Relaxed surfaces of BiCuTe2 (Pnma)

Miller indices refer to the conventional cell with roughly a = 7.0 Å, b = 4.4 Å, c = 15.8 Å. A slab's termination, or an adsorbate's site, needn't be the most stable one. Unless it was free, the lattice is the bulk crystal's, which may come from another functional.

A (001) slab (4 Bi, 4 Cu and 8 Te atoms), relaxed in r2SCAN+D4:
16
Lattice="4.358 0 0 0 6.9652 0 0 0 27.8281" pbc="T T F"
Te 3.268 4.318 7.124
Te 1.089 0.817 8.074
Cu 3.268 2.023 8.118
Bi 1.089 5.042 9.033
Bi 3.268 1.832 10.875
Te 3.268 5.968 11.528
Cu 1.089 5.211 12.673
Te 1.089 2.669 12.766
Te 1.089 6.152 15.063
Cu 1.089 1.728 15.155
Te 3.268 2.485 16.3
Bi 3.268 5.315 16.954
Bi 1.089 1.56 18.795
Cu 3.268 5.506 19.71
Te 1.089 4.299 19.754
Te 3.268 0.835 20.704

A (110) slab (12 Bi, 12 Cu and 24 Te atoms), relaxed in r2SCAN+D4:
48
Lattice="8.2162 0 0 0 15.7402 0 0 0 25.7177" pbc="T T F"
Bi 8.096 7.185 7.693
Te 5.252 13.98 7.757
Te 1.298 13.202 7.93
Te 2.412 6.293 8.643
Te 6.2 5.229 8.727
Te 4.219 10.223 9.211
Cu 1.771 11.002 9.173
Bi 3.232 15.705 9.155
Cu 3.548 12.767 9.312
Bi 7.477 14.872 9.385
Te 7.921 9.54 9.598
Cu 7.207 3.216 9.795
Te 1.35 2.66 10.367
Te 5.459 1.493 10.552
Bi 2.297 8.567 10.782
Cu 1.995 5.116 10.879
Cu 5.918 10.758 11.019
Bi 5.915 6.967 11.205
Te 7.055 12.948 11.583
Te 2.916 13.956 11.579
Te 4.01 5.139 12.494
Te 0.224 6.194 12.457
Bi 0.641 0.915 12.613
Cu 4.957 2.766 12.706
Cu 0.948 12.974 13.012
Bi 5.264 14.826 13.104
Te 1.895 10.601 13.224
Te 5.681 9.546 13.261
Te 2.989 1.784 14.139
Te 7.066 2.792 14.135
Bi 8.206 8.773 14.513
Cu 8.203 4.982 14.699
Cu 3.91 10.624 14.838
Bi 3.608 7.173 14.936
Te 0.446 14.248 15.166
Te 4.555 13.08 15.351
Cu 6.913 12.525 15.923
Te 6.2 6.2 16.12
Bi 6.644 0.868 16.333
Cu 2.356 2.973 16.406
Cu 4.134 4.739 16.544
Te 1.686 5.517 16.507
Bi 2.672 0.035 16.563
Te 7.921 10.511 16.991
Te 3.493 9.448 17.075
Te 4.607 2.538 17.788
Te 0.653 1.76 17.961
Bi 6.025 8.555 18.025

A (013) slab (16 Bi, 16 Cu and 32 Te atoms), relaxed in r2SCAN+D4:
64
Lattice="6.9652 0 0 0 20.4617 0 0 0 26.0691" pbc="T T F"
Te 2.651 1.12 7.07
Te 0.832 11.35 7.07
Bi 1.479 8.661 7.795
Bi 2.004 18.892 7.795
Te 2.539 5.145 7.879
Te 0.944 15.375 7.879
Cu 4.943 0.945 8.002
Te 4.365 8.942 8.005
Cu 5.504 11.176 8.002
Te 6.083 19.173 8.005
Bi 5.211 5.783 8.727
Bi 5.236 16.014 8.727
Cu 1.879 2.826 8.793
Cu 1.604 13.057 8.793
Te 6.262 2.894 8.877
Te 4.186 13.125 8.877
Cu 5.081 8.424 10.406
Cu 5.367 18.655 10.406
Te 0.683 8.363 10.642
Te 2.8 18.594 10.642
Bi 1.574 5.42 10.824
Bi 1.908 15.651 10.824
Te 2.604 2.22 11.199
Te 0.879 12.451 11.199
Te 4.332 6.185 11.576
Te 6.116 16.416 11.576
Bi 5.421 2.735 11.774
Bi 5.026 12.966 11.774
Cu 1.748 10.204 12.07
Cu 1.735 20.435 12.07
Te 4.279 10.145 12.177
Te 6.169 20.376 12.177
Te 0.796 5.655 13.892
Te 2.687 15.885 13.892
Cu 5.231 5.596 13.999
Cu 5.217 15.826 13.999
Bi 1.544 2.834 14.295
Bi 1.939 13.065 14.295
Te 0.85 9.615 14.493
Te 2.633 19.846 14.493
Te 4.362 3.349 14.87
Te 6.086 13.58 14.87
Bi 5.391 0.149 15.245
Bi 5.057 10.38 15.245
Te 4.165 7.437 15.427
Te 6.283 17.668 15.427
Cu 1.599 7.376 15.663
Cu 1.884 17.607 15.663
Te 0.703 2.675 17.192
Te 2.779 12.906 17.192
Cu 5.086 2.743 17.276
Bi 1.729 10.017 17.342
Cu 5.361 12.974 17.276
Bi 1.754 20.247 17.342
Cu 2.022 4.624 18.067
Te 0.883 6.858 18.064
Cu 1.461 14.855 18.067
Te 2.6 17.089 18.064
Te 4.427 0.424 18.191
Te 6.021 10.655 18.191
Bi 4.961 7.139 18.274
Bi 5.487 17.37 18.274
Te 4.314 4.449 18.999
Te 6.134 14.68 18.999

A (100) slab (8 Bi, 8 Cu and 16 Te atoms), relaxed in r2SCAN+D4:
32
Lattice="4.358 0 0 0 15.7402 0 0 0 26.8928" pbc="T T F"
Te 3.268 10.58 7.181
Te 1.089 14.154 7.175
Bi 1.089 8.802 8.149
Cu 3.268 12.883 8.256
Bi 3.268 0.001 8.767
Te 1.089 2.261 8.782
Te 3.268 6.014 9.105
Cu 1.089 4.68 9.55
Te 3.268 12.927 10.836
Te 1.089 9.433 10.987
Cu 1.089 2.751 11.311
Bi 1.089 14.835 11.729
Bi 3.268 6.973 11.814
Cu 3.268 10.554 11.774
Te 3.268 1.63 12.327
Te 1.089 5.018 12.576
Te 3.268 10.723 14.316
Te 1.089 14.11 14.566
Cu 1.089 5.187 15.118
Bi 1.089 8.768 15.079
Bi 3.268 0.906 15.164
Cu 3.268 12.989 15.582
Te 3.268 6.307 15.906
Te 1.089 2.813 16.056
Cu 3.268 11.06 17.343
Te 1.089 9.726 17.788
Bi 1.089 -0.001 18.126
Te 3.268 13.479 18.11
Cu 1.089 2.857 18.637
Bi 3.268 6.938 18.744
Te 3.268 1.586 19.718
Te 1.089 5.161 19.712

A (211) slab (16 Bi, 16 Cu and 32 Te atoms), relaxed in r2SCAN+D4 with the first 30 atoms held:
64
Lattice="11.1572 0 0 3.4044 15.9736 0 0 0 26.4937" pbc="T T F"
Te 8.127 3.652 10.94
Bi 4.768 8 10.968
Bi 6.676 15.943 11.221
Te 2.549 5.989 11.344
Te 12.677 15.097 11.611
Cu 3.131 3.5 11.653
Cu 4.908 11.471 11.746
Cu 8.71 5.893 12.067
Te 0.941 2.267 12.202
Cu 10.487 13.864 12.159
Te 11.069 11.374 12.468
Bi 6.942 1.421 12.592
Bi 8.85 9.364 12.845
Te 5.49 13.712 12.872
Te 6.52 6.87 12.997
Te 3.694 10.03 13.496
Te 4.723 3.188 13.621
Bi 12.521 7.537 13.649
Bi 14.428 15.48 13.902
Te 10.302 5.526 14.025
Cu 10.884 3.036 14.334
Te 9.272 14.633 14.292
Cu 12.661 11.007 14.427
Cu 5.305 5.43 14.748
Cu 7.082 13.401 14.84
Te 8.694 1.804 14.882
Te 7.664 10.911 15.149
Bi 3.538 0.957 15.273
Bi 5.445 8.9 15.526
Te 13.243 13.249 15.553
Bi 2.467 2.163 7.575
Te 11.365 3.925 8.054
Te 10.561 11.062 8.209
Te 5.872 6.755 8.54
Bi 8.227 8.8 8.632
Te 4.91 15.54 8.883
Cu 6.232 4.5 9.522
Te 3.587 11.624 9.525
Te 4.416 2.706 9.585
Cu 11.828 5.698 9.718
Cu 9.061 12.195 9.918
Bi 10.31 1.785 9.958
Te 9.079 14.668 10.126
Bi 12.347 10.007 10.166
Cu 3.229 13.968 10.191
Te 9.997 7.349 10.385
Te 7.182 10.627 10.805
Te 3.031 6.273 15.689
Te 11.374 9.551 16.109
Cu 6.984 2.932 16.303
Bi 9.024 6.893 16.328
Te 1.134 2.232 16.368
Bi 11.061 15.115 16.535
Cu 1.153 4.706 16.576
Cu 9.542 11.202 16.775
Te 5.798 14.195 16.908
Te 6.626 5.277 16.969
Cu 3.981 12.401 16.971
Te 5.303 1.36 17.611
Bi 1.986 8.101 17.862
Te 4.341 10.146 17.954
Te 10.81 5.838 18.285
Te 10.005 12.976 18.44
Bi 7.746 14.737 18.919

A (312) slab (24 Bi, 24 Cu and 48 Te atoms), relaxed in r2SCAN+D4 with the first 44 atoms held:
96
Lattice="14.8136 0 0 -7.1212 16.265 0 0 0 28.2026" pbc="T T F"
Te 7.369 6.725 11.569
Te 5.517 3.026 11.803
Cu 7.807 4.195 11.761
Bi 9.681 8.655 11.768
Te 12.852 4.172 11.963
Te 0.033 7.804 11.988
Te -2.737 11.042 12.248
Te -0.742 14.675 12.273
Te 6.593 15.821 12.434
Bi 2.429 10.192 12.468
Cu 4.303 14.651 12.476
Te 4.741 12.121 12.667
Cu -5.027 12.043 12.855
Bi 4.066 0.191 13.041
Bi 11.318 1.874 13.179
Cu -1.523 6.287 13.365
Te 3.522 6.209 13.552
Cu 3.961 3.679 13.744
Te 1.67 2.509 13.786
Bi 5.835 8.139 13.751
Te 9.006 3.655 13.946
Te 11 7.288 13.971
Te 8.231 10.526 14.231
Te -4.589 14.158 14.256
Te 2.747 15.305 14.417
Bi -1.417 9.675 14.451
Cu 0.457 14.135 14.459
Te 0.895 11.605 14.65
Cu 5.94 11.526 14.838
Bi -6.901 15.94 15.024
Bi 7.472 1.358 15.162
Cu 9.444 5.771 15.347
Te -0.324 5.693 15.535
Cu 0.115 3.162 15.727
Bi 1.989 7.622 15.734
Te 12.638 1.993 15.769
Te 5.16 3.139 15.929
Te 7.154 6.772 15.954
Te 4.384 10.01 16.214
Te 6.379 13.642 16.239
Bi 9.55 9.159 16.434
Cu -3.39 13.619 16.442
Te -1.099 14.788 16.4
Te -2.951 11.088 16.633
Bi 7.914 3.225 7.554
Te 5.608 5.079 7.81
Bi 2.749 10.416 8.278
Te 5.171 12.101 8.337
Te 6.715 0.723 8.433
Te -2.557 12.263 8.53
Bi 4.128 2.933 9.271
Te 11.01 7.524 9.359
Cu 5.796 6.767 9.629
Cu 3.102 12.877 9.625
Te 1.796 4.679 9.831
Te 9.478 3.508 9.937
Bi -1.643 9.509 9.927
Te 3.785 8.317 10.003
Cu -3.957 13.763 9.979
Te 3.35 15.349 10.163
Cu 11.312 5.236 10.282
Te 0.986 11.728 10.418
Te 8.748 12.205 10.452
Te -4.375 16.22 10.48
Bi 6.246 10.675 10.658
Cu -1.578 12.946 10.695
Bi 8.122 0.597 10.999
Bi 0.379 2.426 11.173
Cu -6.18 14.557 11.318
Cu 2.257 6.672 11.369
Cu 2.16 11.142 16.834
Cu 10.598 3.257 16.885
Bi 4.038 15.388 17.03
Bi 3.417 0.951 17.203
Cu 5.996 4.867 17.507
Bi -1.829 7.139 17.545
Te 8.792 1.594 17.723
Te 10.483 5.609 17.751
Te 3.432 6.086 17.784
Cu 7.919 12.578 17.921
Te 1.067 2.465 18.039
Cu 8.374 4.051 18.224
Te 0.632 9.497 18.199
Bi 6.06 8.304 18.275
Te -5.06 14.305 18.265
Te 2.621 13.135 18.372
Cu 1.315 4.937 18.578
Cu -1.379 11.047 18.574
Te 8.221 10.29 18.844
Bi 0.289 14.881 18.931
Te 6.975 5.551 19.673
Te 4.824 0.826 19.77
Te -0.753 5.713 19.866
Bi 1.668 7.398 19.925
Te -1.19 12.735 20.393
Bi -3.497 14.589 20.649

A (312) slab (36 Bi, 36 Cu and 72 Te atoms), relaxed in r2SCAN+D4 with the first 38 atoms held:
144
Lattice="14.8136 0 0 -7.1212 16.265 0 0 0 34.1515" pbc="T T F"
Te 0.895 11.605 14.65
Cu 5.94 11.526 14.838
Bi -6.901 15.94 15.024
Bi 7.472 1.358 15.162
Cu 9.444 5.771 15.347
Te -0.324 5.693 15.535
Cu 0.115 3.162 15.727
Bi 1.989 7.622 15.734
Te 12.638 1.993 15.769
Te 5.16 3.139 15.929
Te 7.154 6.772 15.954
Te 4.384 10.01 16.214
Te 6.379 13.642 16.239
Bi 9.55 9.159 16.434
Cu -3.39 13.619 16.442
Te -1.099 14.788 16.4
Te -2.951 11.088 16.633
Cu 2.094 11.01 16.821
Bi 4.066 15.424 17.007
Bi 3.626 0.841 17.145
Cu 5.598 5.255 17.33
Te 10.644 5.177 17.518
Cu 11.082 2.646 17.71
Bi -1.858 7.106 17.717
Te 8.792 1.477 17.752
Te 1.314 2.623 17.912
Te 3.308 6.255 17.937
Te 0.538 9.493 18.197
Te 2.533 13.126 18.222
Bi 5.704 8.643 18.417
Cu 7.578 13.103 18.425
Te -4.945 14.272 18.383
Te 8.016 10.572 18.616
Cu -1.752 10.494 18.804
Bi 0.22 14.907 18.99
Bi 14.593 0.325 19.128
Cu 1.752 4.739 19.313
Te 6.797 4.66 19.501
Bi 7.914 3.362 7.542
Te 5.571 5.154 7.839
Te 6.761 0.849 8.441
Bi 2.677 10.533 8.378
Te 5.145 12.134 8.498
Te -2.546 12.462 8.597
Bi 4.151 2.976 9.305
Te 10.949 7.7 9.348
Cu 5.786 6.827 9.676
Te 1.767 4.685 9.82
Te 9.561 3.663 9.879
Bi -1.764 9.763 9.866
Cu 3.14 12.977 9.863
Te 3.716 8.341 9.983
Te 3.395 15.491 10.113
Cu -3.973 13.704 10.246
Cu 11.355 5.443 10.329
Te 8.683 12.137 10.313
Te -4.37 16.241 10.493
Te 1.038 11.767 10.599
Bi 6.153 10.655 10.8
Cu -1.472 13.039 10.78
Bi 8.209 0.791 10.991
Bi 0.355 2.436 11.171
Cu 2.156 6.706 11.343
Cu -6.076 14.446 11.424
Te 7.356 6.74 11.614
Te 5.546 3.148 11.84
Cu 7.916 4.198 11.757
Bi 9.558 8.8 11.78
Te -0.078 7.905 11.907
Te 12.867 4.268 11.98
Te -2.707 11.178 12.306
Te -0.647 14.879 12.262
Cu 4.303 14.625 12.355
Te 6.685 15.689 12.41
Bi 2.242 9.923 12.578
Cu -5.131 12.316 12.663
Te 4.58 12.083 12.776
Bi 4.117 0.386 13
Bi 11.354 1.905 13.145
Cu -1.5 6.375 13.404
Te 3.485 6.26 13.503
Te 1.658 2.562 13.771
Cu 3.952 3.744 13.756
Bi 5.799 8.167 13.783
Te 10.96 7.316 13.928
Te 9.043 3.632 13.974
Te 8.281 10.646 14.229
Te -4.501 14.235 14.229
Te 2.792 15.307 14.375
Bi -1.418 9.594 14.456
Cu 0.488 14.16 14.457
Cu 7.204 2.105 19.694
Bi 9.111 6.671 19.696
Te 4.9 0.958 19.777
Te 12.193 2.03 19.923
Te -0.589 5.619 19.922
Te -3.268 8.949 20.224
Te -1.351 12.633 20.178
Bi 1.893 8.098 20.369
Cu 3.741 12.521 20.395
Te 6.035 13.703 20.38
Te 4.207 10.005 20.648
Cu 9.193 9.89 20.748
Bi -3.662 14.36 21.007
Bi 3.576 15.879 21.151
Te 3.113 4.182 21.376
Cu 12.824 3.949 21.488
Bi 5.451 6.342 21.574
Te 1.007 0.576 21.742
Cu 3.389 1.64 21.797
Te 10.4 5.087 21.846
Te 8.34 1.386 21.89
Te 7.77 8.36 22.244
Te -5.174 11.997 22.172
Te 2.147 13.117 22.312
Bi -1.866 7.465 22.372
Cu -0.224 12.067 22.395
Te 0.337 9.525 22.538
Cu 13.769 1.819 22.727
Cu 5.537 9.559 22.809
Bi 7.338 13.829 22.98
Bi -0.516 15.474 23.161
Cu 9.165 3.226 23.372
Bi 1.539 5.61 23.352
Te 6.654 4.498 23.553
Te 12.063 0.024 23.659
Te -0.99 4.128 23.839
Cu -3.663 10.822 23.822
Cu 11.665 2.561 23.906
Te 4.298 0.774 24.039
Te 3.976 7.924 24.168
Cu 4.552 3.288 24.289
Bi 9.457 6.502 24.285
Te 5.925 11.58 24.331
Te -1.869 12.602 24.272
Cu 1.906 9.438 24.476
Te -3.257 8.565 24.804
Bi 3.542 13.289 24.847
Te 10.238 3.803 25.555
Te 2.547 4.131 25.653
Te 0.931 15.416 25.711
Bi 5.015 5.732 25.773
Te 2.122 11.111 26.313
Bi -0.222 12.903 26.61

A (310) slab (24 Bi, 24 Cu and 48 Te atoms), relaxed in r2SCAN+D4:
96
Lattice="14.8136 0 0 0 15.7402 0 0 0 27.3191" pbc="T T F"
Te 0.392 9.743 7.368
Te 10.673 5.222 7.648
Bi 13.002 7.284 7.715
Te 13.272 13.755 8.081
Te 5.999 14.139 8.14
Te 8.991 1.245 8.231
Te 1.229 2.544 8.424
Cu 13.499 11.291 8.469
Bi 3.474 0.27 8.623
Cu 10.539 3.057 8.999
Te 11.644 9.599 9.21
Te 4.274 10.571 9.196
Cu 4.039 13.082 9.31
Bi 9.038 6.856 9.394
Bi 11.036 15.178 9.517
Te 6.86 4.885 9.561
Bi 1.872 9.019 9.707
Cu 1.457 4.491 9.936
Te 14.419 6.282 9.998
Cu 8.076 2.664 10.153
Cu 9.459 10.374 10.19
Bi 14.537 0.924 10.328
Cu 14.252 12.892 10.29
Te 9.413 12.891 10.411
Te 1.954 14.062 10.393
Bi 7.17 15.064 10.585
Te 4.943 1.605 10.719
Te 12.279 2.872 10.832
Te 7.447 9.446 11.336
Bi 5.391 6.739 11.4
Te 0.259 10.764 11.499
Cu 5.215 10.803 11.55
Cu 12.726 5.285 11.653
Bi 12.816 8.683 11.758
Te 2.991 4.953 11.855
Te 10.379 6.297 11.949
Te 13.038 14.075 12.249
Te 5.725 13.177 12.458
Bi 10.853 0.893 12.575
Cu 3.429 2.492 12.629
Cu 10.754 12.942 12.595
Te 8.436 2.664 12.688
Bi 3.37 15.084 12.815
Te 1.021 1.62 12.897
Te 3.801 9.536 13.313
Te 11.226 10.554 13.437
Bi 1.561 7.052 13.532
Cu 8.84 5.025 13.606
Cu 1.556 10.715 13.713
Bi 8.835 8.688 13.787
Te 13.983 5.186 13.882
Te 6.595 6.204 14.006
Te 9.375 14.12 14.422
Bi 7.026 0.656 14.504
Te 1.96 13.076 14.631
Cu 14.456 2.798 14.724
Cu 6.967 13.248 14.69
Bi 14.356 14.848 14.744
Te 4.671 2.564 14.861
Te 12.171 1.665 15.07
Te 0.018 9.443 15.37
Te 7.406 10.788 15.464
Bi 12.394 7.058 15.561
Cu 12.483 10.455 15.666
Cu 5.181 4.938 15.769
Te 10.137 4.976 15.82
Bi 5.006 9.001 15.919
Te 2.949 6.294 15.983
Te 12.931 12.869 16.487
Te 5.453 14.135 16.601
Bi 3.226 0.677 16.734
Te 8.442 1.678 16.926
Te 0.984 2.849 16.908
Cu 10.958 2.848 17.03
Bi 10.673 14.817 16.991
Cu 0.938 5.366 17.129
Cu 2.32 13.076 17.166
Te 10.791 9.458 17.321
Cu 8.94 11.249 17.383
Bi 8.524 6.721 17.612
Bi 14.174 0.562 17.802
Te 3.536 10.855 17.758
Bi 1.358 8.884 17.925
Cu 6.357 2.659 18.009
Te 6.122 5.17 18.123
Te 13.566 6.141 18.109
Cu 14.671 12.683 18.32
Bi 6.922 15.47 18.696
Cu 11.711 4.45 18.85
Te 9.168 13.196 18.895
Te 1.405 14.495 19.088
Te 4.397 1.601 19.179
Te 11.938 1.986 19.238
Bi 12.208 8.456 19.604
Te 14.537 10.518 19.671
Te 10.004 5.997 19.952

A (102) slab (8 Bi, 8 Cu and 16 Te atoms), relaxed in r2SCAN+D4 with the first 14 atoms held:
32
Lattice="4.358 0 0 0 21.0193 0 0 0 24.1201" pbc="T T F"
Bi 1.089 9.869 10.082
Bi 3.268 20.597 10.328
Te 1.089 5.647 10.713
Te 1.089 18.11 11.186
Cu 3.268 13.661 11.516
Cu 1.089 3.231 11.606
Te 1.089 12.304 11.674
Te 3.268 8.715 12.446
Cu 3.268 17.788 12.514
Cu 1.089 7.358 12.604
Te 3.268 2.909 12.934
Te 3.268 15.373 13.407
Bi 1.089 0.422 13.792
Bi 3.268 11.15 14.038
Te 3.268 4.149 6.974
Te 3.268 19.37 7.743
Cu 1.089 3.22 7.793
Te 3.268 10.529 8.1
Bi 1.089 17.15 8.456
Bi 3.268 6.338 8.793
Cu 3.268 12.802 8.955
Te 3.268 15.181 9.394
Te 1.089 1.563 9.667
Te 3.268 19.456 14.453
Te 1.089 5.838 14.727
Cu 1.089 8.217 15.165
Bi 1.089 14.682 15.327
Bi 3.268 3.869 15.665
Te 1.089 10.49 16.021
Cu 3.268 17.8 16.327
Te 1.089 1.649 16.377
Te 1.089 16.87 17.146
